Relaxed surfaces of NaCoO2 (Pna21)

Miller indices refer to the conventional cell with roughly a = 5.6 Å, b = 7.0 Å, c = 5.3 Å. A slab's termination, or an adsorbate's site, needn't be the most stable one. Unless it was free, the lattice is the bulk crystal's, which may come from another functional.

A (100) slab (8 Co, 8 Na and 16 O atoms), relaxed in r2SCAN:
32
Lattice="5.364 0 0 0 6.886 0 0 0 24.8129" pbc="T T F"
O 4.945 5.817 7.527
Na 2.659 5.981 7.491
O 4.526 2.784 8.081
Co 2.81 2.576 8.308
O 1.848 4.041 8.41
Co 5.35 4.395 8.392
Na 0.001 0.771 8.634
O 2.276 0.972 8.828
O 4.954 4.64 10.279
Na 2.611 4.41 10.59
O 4.509 0.62 10.747
Co 2.725 0.792 10.686
Na 5.302 2.639 11.305
O 1.768 6.341 11.391
Co 5.302 5.95 11.453
O 2.227 2.376 11.591
O 4.909 5.819 13.222
Co 2.62 2.507 13.36
O 4.45 2.898 13.422
Na 2.62 6.082 13.508
O 1.827 4.063 14.065
Co 0.043 4.235 14.127
Na 5.293 0.967 14.223
O 2.272 1.197 14.534
O 4.958 4.415 15.985
Na 2.683 4.214 16.179
O 4.53 0.598 16.402
Co 2.668 0.952 16.421
Co 0.128 6.019 16.505
O 1.844 6.227 16.732
O 2.263 2.374 17.286
Na 5.341 2.538 17.322

A (001) slab (12 Co, 12 Na and 24 O atoms, net moment 0.3 μB), relaxed in r2SCAN with the first 16 atoms held:
48
Lattice="5.7136 0 0 0 6.886 0 0 0 29.0941" pbc="T T F"
O 2.541 4.032 12.774
O 5.398 6.297 12.774
O 2.146 1.119 13.222
O 5.002 2.324 13.222
Co 0.369 0.881 13.638
Co 3.226 2.562 13.638
Na 0.436 4.293 13.59
Na 3.293 6.036 13.59
O 0.316 0.589 15.456
O 3.173 2.854 15.456
O 0.711 4.562 15.904
O 3.568 5.767 15.904
Na 2.421 0.85 16.272
Na 5.278 2.593 16.272
Co 2.488 4.324 16.32
Co 5.344 6.005 16.32
O 2.781 4.037 7.614
O 5.643 6.299 7.618
Na 0.537 4.182 7.88
Na 3.394 6.151 7.879
O 2.196 1.219 8.105
O 5.059 2.223 8.104
Co 0.462 0.836 8.398
Co 3.32 2.614 8.385
O 0.351 0.574 10.195
O 3.211 2.867 10.19
O 0.725 4.553 10.536
O 3.58 5.774 10.534
Na 2.475 0.848 10.903
Na 5.33 2.596 10.906
Co 2.489 4.379 10.955
Co 5.342 5.94 10.956
O 2.554 3.999 18.134
O 5.409 6.333 18.133
O 2.14 1.088 18.617
O 4.998 2.359 18.634
Na 0.432 4.314 18.86
Na 3.285 6.022 18.866
Co 0.358 0.904 19.045
Co 3.216 2.527 19.031
O 0.284 0.714 20.903
O 3.117 2.747 20.892
Co 2.307 4.319 21.295
O 0.567 4.577 21.252
O 3.411 5.773 21.266
Co 5.154 6.036 21.293
Na 5.217 2.685 21.517
Na 2.363 0.783 21.57

A (001) slab (12 Co, 12 Na and 24 O atoms, net moment 0.1 μB), relaxed in r2SCAN with the first 16 atoms held:
48
Lattice="5.7136 0 0 0 6.886 0 0 0 29.0941" pbc="T T F"
O 2.541 4.032 12.774
O 5.398 6.297 12.774
O 2.146 1.119 13.222
O 5.002 2.324 13.222
Co 0.369 0.881 13.638
Co 3.226 2.562 13.638
Na 0.436 4.293 13.59
Na 3.293 6.036 13.59
O 0.316 0.589 15.456
O 3.173 2.854 15.456
O 0.711 4.562 15.904
O 3.568 5.767 15.904
Na 2.421 0.85 16.272
Na 5.278 2.593 16.272
Co 2.488 4.324 16.32
Co 5.344 6.005 16.32
O 2.784 4.035 7.618
O 5.641 6.296 7.618
Na 0.537 4.18 7.884
Na 3.394 6.152 7.88
O 2.198 1.222 8.103
O 5.055 2.222 8.104
Co 0.462 0.833 8.392
Co 3.319 2.611 8.393
O 0.355 0.575 10.193
O 3.212 2.869 10.193
O 0.727 4.554 10.533
O 3.584 5.775 10.534
Na 2.476 0.848 10.907
Na 5.333 2.596 10.907
Co 2.49 4.386 10.956
Co 5.347 5.945 10.956
O 2.55 4.013 18.14
O 5.414 6.328 18.127
O 5.009 2.451 18.641
O 2.178 1.056 18.654
Na 0.46 4.351 18.831
Na 3.324 5.998 18.806
Co 0.342 0.938 19.029
Co 3.241 2.477 18.963
O 3.021 2.797 20.851
O 0.231 0.836 20.964
Co 2.339 4.375 21.281
O 0.594 4.616 21.302
O 3.483 5.725 21.283
Co 5.259 6.136 21.288
Na 2.377 0.766 21.386
Na 5.142 2.784 21.449

A (110) slab (12 Co, 12 Na and 24 O atoms), relaxed in r2SCAN with the first 16 atoms held:
48
Lattice="5.364 0 0 0 8.9478 0 0 0 27.3402" pbc="T T F"
Na 5.325 0.623 11.807
O 2.274 0.591 12.191
Co 2.69 7.739 12.281
O 4.508 7.548 12.508
Co 0.008 3.737 12.849
O 1.826 3.478 12.994
O 4.508 2.168 13.26
Co 2.69 1.909 13.405
O 1.826 7.045 13.746
Co 0.008 6.855 13.974
O 4.956 5.055 14.063
Na 2.643 5.023 14.447
Na 5.325 1.106 15.118
O 2.274 1.489 15.158
O 4.956 7.805 15.493
Na 2.643 8.188 15.533
Na 0.063 6.052 7.268
O 2.265 5.948 7.717
O 4.621 4.158 8.177
Co 2.892 4.419 8.278
O 1.89 8.876 8.5
Co 0.195 0.057 8.834
O 4.593 7.539 8.752
Co 2.734 7.293 8.951
O 1.915 3.397 9.327
Co 0.08 3.292 9.585
O 5.015 1.491 9.717
Na 2.727 1.409 10.006
Na 5.316 6.416 10.695
O 2.302 6.823 10.728
O 4.922 4.184 11.118
Na 2.64 4.602 11.228
Na 5.255 4.397 16.3
Co 2.661 2.507 16.606
O 2.28 4.256 16.606
O 4.503 2.314 16.886
O 1.788 7.131 17.32
Co 5.34 7.39 17.271
O 4.432 5.933 17.824
Co 2.558 5.585 17.959
O 1.789 1.689 18.069
Co 5.345 1.604 18.339
O 4.898 8.808 18.398
Na 2.65 8.628 18.751
Na 5.263 4.819 19.629
O 2.216 5.036 19.567
O 4.905 2.536 19.741
Na 2.629 2.892 19.807

A (110) slab (12 Co, 12 Na and 24 O atoms, net moment 0.2 μB), relaxed in r2SCAN with the first 16 atoms held:
48
Lattice="5.364 0 0 0 8.9478 0 0 0 27.3402" pbc="T T F"
Na 5.325 0.623 11.807
O 2.274 0.591 12.191
Co 2.69 7.739 12.281
O 4.508 7.548 12.508
Co 0.008 3.737 12.849
O 1.826 3.478 12.994
O 4.508 2.168 13.26
Co 2.69 1.909 13.405
O 1.826 7.045 13.746
Co 0.008 6.855 13.974
O 4.956 5.055 14.063
Na 2.643 5.023 14.447
Na 5.325 1.106 15.118
O 2.274 1.489 15.158
O 4.956 7.805 15.493
Na 2.643 8.188 15.533
Na 0.065 6.04 7.263
O 2.269 5.948 7.716
O 4.619 4.144 8.158
Co 2.894 4.41 8.271
O 1.883 8.862 8.521
O 4.588 7.527 8.749
Co 0.184 0.051 8.839
Co 2.734 7.281 8.953
O 1.918 3.396 9.327
Co 0.077 3.287 9.577
O 4.997 1.479 9.72
Na 2.719 1.41 10.008
Na 5.315 6.406 10.693
O 2.301 6.822 10.731
O 4.923 4.182 11.122
Na 2.639 4.59 11.221
Na 5.304 4.296 16.262
O 2.273 4.197 16.612
Co 2.712 2.371 16.735
O 4.51 2.255 16.886
Co 5.325 7.479 17.25
O 1.773 7.046 17.311
O 4.428 5.9 17.701
Co 2.652 5.519 17.806
O 1.809 1.638 18.14
Co 5.302 1.581 18.487
O 4.904 8.722 18.47
Na 2.608 8.545 18.799
O 2.236 5.118 19.449
Na 5.299 4.884 19.546
O 4.901 2.672 19.772
Na 2.61 2.949 19.832

A (210) slab (20 Co, 20 Na and 40 O atoms, net moment 2 μB), relaxed in r2SCAN with the first 26 atoms held:
80
Lattice="5.364 0 0 0 14.9102 0 0 0 27.4388" pbc="T T F"
Co 2.69 7.699 12.043
O 4.508 7.989 11.981
O 1.826 9.319 12.113
Co 0.008 9.609 12.05
Co 2.69 13.601 12.687
Na 5.325 0.58 12.775
O 4.508 13.352 12.849
O 2.274 0.437 13.133
O 4.956 4.167 13.138
Na 2.643 4.521 13.289
Na 5.325 6.426 13.443
O 2.274 6.78 13.594
O 4.956 10.51 13.599
O 1.826 12.506 13.883
Na 2.643 10.367 13.957
Co 0.008 12.257 14.044
O 4.508 1.629 14.619
Co 2.69 1.339 14.682
Co 0.008 3.249 14.689
O 1.826 2.958 14.751
Co 2.69 7.241 15.326
Na 5.325 9.13 15.414
O 4.508 6.991 15.487
O 2.274 8.987 15.771
O 4.956 12.717 15.777
Na 2.643 13.071 15.928
Na 0.035 13.299 7.501
O 4.552 11.226 7.685
Co 2.824 11.466 7.874
O 2.256 13.131 7.892
O 4.916 2.243 7.986
Na 2.605 2.444 8.001
Na 5.315 4.409 8.212
O 2.253 4.706 8.413
Na 2.637 7.977 8.473
O 4.979 8.197 8.463
O 1.854 10.15 8.507
Co 5.321 9.873 8.688
Co 5.305 1.119 9.244
O 4.549 14.345 9.332
O 1.801 0.787 9.381
Co 2.741 14.163 9.395
Co 2.694 5.043 10.064
Na 5.36 6.932 10.219
O 4.476 4.817 10.303
O 2.303 6.774 10.49
O 4.997 10.475 10.493
Na 2.634 10.83 10.662
Na 5.342 12.75 10.789
O 2.314 13.162 10.938
O 4.962 1.949 10.964
O 1.817 3.946 11.211
Na 2.604 1.78 11.264
Co 5.345 3.615 11.457
Na 5.319 0.051 15.996
O 2.254 0.427 16.218
O 5.014 4.172 16.258
Na 2.686 4.017 16.545
O 1.873 6.153 16.579
Co 0.065 5.953 16.67
O 4.505 10.138 17.286
O 1.867 11.498 17.301
Co 0.082 11.655 17.268
Co 2.659 9.765 17.382
Co 2.724 0.796 17.974
Na 0.001 2.7 18.138
O 4.568 0.592 18.186
O 2.34 2.547 18.328
O 5.024 6.54 18.426
Na 2.703 6.88 18.644
Co 0.187 14.187 18.828
Na 0.006 8.814 18.927
O 2.303 9.085 18.938
O 4.947 12.554 18.871
O 1.925 14.388 18.963
Na 2.722 12.219 19.254
Co 2.789 3.774 19.54
Co 0.191 5.291 19.598
O 4.537 3.93 19.97
O 1.885 5.259 20.037
